Relaxed structures from a DFT study of the aqueous cleavage of the Si-Si bond of SiH3-SiH3 (a cluster model of silicon) by H3PO4; 3 further explicit waters

They can include metastable forms and fragments. Learned potentials proposed many of the starting structures.

The reactants' complex (15 H, 7 O, 1 P and 2 Si atoms, singlet), relaxed in B3LYP-D4 in a continuum of water:
25
pbc="F F F"
Si 1.708 1.891 1.473
Si 3.088 1.676 -0.421
O -2.121 -0.004 -2.062
P -1.257 0.993 -1.204
O -1.838 0.982 0.262
O 0.214 0.425 -1.14
O -1.257 2.35 -1.783
O -3.02 -2.109 -0.844
O -1.615 -1.378 1.403
O 0.756 -1.837 0.136
H 2.483 2.458 2.611
H 0.571 2.804 1.197
H 1.171 0.574 1.9
H 4.445 2.215 -0.124
H 3.246 0.252 -0.813
H 2.543 2.438 -1.573
H -2.456 -0.852 -1.605
H -1.775 0.111 0.766
H 0.37 -0.459 -0.694
H -2.678 -2.94 -1.209
H -2.604 -2.021 0.045
H -0.702 -1.647 1.145
H -1.698 -1.52 2.358
H 1.62 -1.758 0.573
H 0.807 -2.645 -0.399

The products' complex (15 H, 7 O, 1 P and 2 Si atoms, singlet), relaxed in B3LYP-D4 in a continuum of water:
25
pbc="F F F"
Si 0.134 -2.7 -2.579
Si 1.23 1.907 -1.931
O -1.45 -0.411 -0.506
P -0.415 -1.413 0.115
O 1.005 -0.748 0.095
O -0.812 -1.938 1.446
O -0.311 -2.54 -0.967
O -0.93 0.217 3.17
O 1.484 0.861 2.046
O -2.008 1.578 1.043
H 1.543 -2.278 -2.726
H -0.758 -1.859 -3.403
H -0.036 -4.133 -2.886
H 1.382 3.086 -2.822
H 0.636 0.792 -2.705
H 2.566 1.516 -1.422
H 1.209 -0.096 0.86
H -1.411 2.311 0.826
H 0.346 2.272 -0.799
H -1.217 0.085 4.086
H -0.961 -0.664 2.727
H 1.47 1.783 1.745
H 0.671 0.752 2.596
H -1.684 0.394 0.083
H -1.686 1.227 1.908
